Relaxed crystal structures

Ge(TeO3)2 (P-3), relaxed in HSE06+D3:
{"group": "P-3", "cell": {"a": 5.004, "c": 6.188}, "sites": [["Ge", "1a", 0, 0, 0], ["Te", "2d", "1/3", "2/3", 0.3014], ["O", "6g", 0.2938, 0.3122, 0.1777]]}

Li2TeO3 (P-1), relaxed in r2SCAN+D4:
{"group": "P-1", "cell": {"a": 5.028, "b": 5.361, "c": 6.984, "alpha": 106.09, "beta": 84.41, "gamma": 117.8}, "sites": [["Te", "2i", 0.8198, 0.1246, 0.3238], ["Li", "2i", 0.1611, 0.7363, 0.1331], ["Li", "2i", 0.4758, 0.368, 0.1371], ["O", "2i", 0.1818, 0.1054, 0.2788], ["O", "2i", 0.8584, 0.3605, 0.1594], ["O", "2i", 0.5594, 0.7635, 0.1597]]}

Te3O7 (C2/c), relaxed in HSE06+D3:
{"group": "C2/c", "cell": {"a": 14.676, "b": 4.865, "c": 7.401, "beta": 106.03}, "sites": [["Te", "4a", 0, 0, 0], ["Te", "8f", 0.1829, 0.5097, 0.0682], ["O", "4e", 0, 0.8712, 0.25], ["O", "8f", 0.1199, 0.1787, 0.1119], ["O", "8f", 0.0629, 0.6801, 0.9539], ["O", "8f", 0.185, 0.3403, 0.821]]}

TeO2 (Pbcn), relaxed in HSE06+D3:
{"group": "Pbcn", "cell": {"a": 4.761, "b": 8.483, "c": 4.882}, "sites": [["Te", "4c", 0, 0.176, 0.25], ["O", "8d", 0.2912, 0.1722, 0.563]]}

SiTeO4 (P21/m), relaxed in r2SCAN+D4:
{"group": "P2_1/m", "cell": {"a": 5.177, "b": 6.601, "c": 4.778, "beta": 96.15}, "sites": [["Te", "2e", 0.1848, 0.25, 0.1813], ["Si", "2e", 0.6023, 0.25, 0.719], ["O", "2e", 0.3089, 0.25, 0.8228], ["O", "2e", 0.5316, 0.25, 0.3756], ["O", "4f", 0.7765, 0.058, 0.8238]]}

LiSc(TeO3)2 (R3), relaxed in r2SCAN+D4:
{"group": "R3", "cell": {"a": 5.159, "c": 19.636}, "sites": [["Sc", "3a", 0, 0, 0.3333], ["Li", "3a", 0, 0, 0.6656], ["Te", "3a", 0, 0, 0.1026], ["Te", "3a", 0, 0, 0.8967], ["O", "9b", 0.3209, 0.9946, 0.0602], ["O", "9b", 0.6734, 0.9937, 0.9392]]}

NaSc(TeO3)2 (R3), relaxed in HSE06+D3:
{"group": "R3", "cell": {"a": 5.321, "c": 18.7}, "sites": [["Sc", "3a", 0, 0, 0.3333], ["Na", "3a", 0, 0, 0.664], ["Te", "3a", 0, 0, 0.1081], ["Te", "3a", 0, 0, 0.8897], ["O", "9b", 0.2955, 0.968, 0.0641], ["O", "9b", 0.6711, 0.9643, 0.9335]]}

LiAl(TeO3)2 (R3), relaxed in HSE06+D3:
{"group": "R3", "cell": {"a": 4.911, "c": 19.033}, "sites": [["Al", "3a", 0, 0, 0.3333], ["Li", "3a", 0, 0, 0.6662], ["Te", "3a", 0, 0, 0.1003], ["Te", "3a", 0, 0, 0.8994], ["O", "9b", 0.3277, 0.9782, 0.0576], ["O", "9b", 0.6504, 0.9784, 0.9419]]}

TeO2 (Pca21), relaxed in r2SCAN+D4:
{"group": "Pca2_1", "cell": {"a": 5.872, "b": 5.966, "c": 5.089}, "sites": [["Te", "4a", 0.0312, 0.223, 0], ["O", "4a", 0.0996, 0.93, 0.1117], ["O", "4a", 0.2844, 0.3369, 0.7993]]}

TeO2 (P21/c), relaxed in HSE06+D3:
{"group": "P2_1/c", "cell": {"a": 6.223, "b": 5.324, "c": 5.581, "beta": 101.78}, "sites": [["Te", "4e", 0.234, 0.0209, 0.1755], ["O", "4e", 0.9466, 0.1458, 0.1529], ["O", "4e", 0.3351, 0.2738, -0.0158]]}
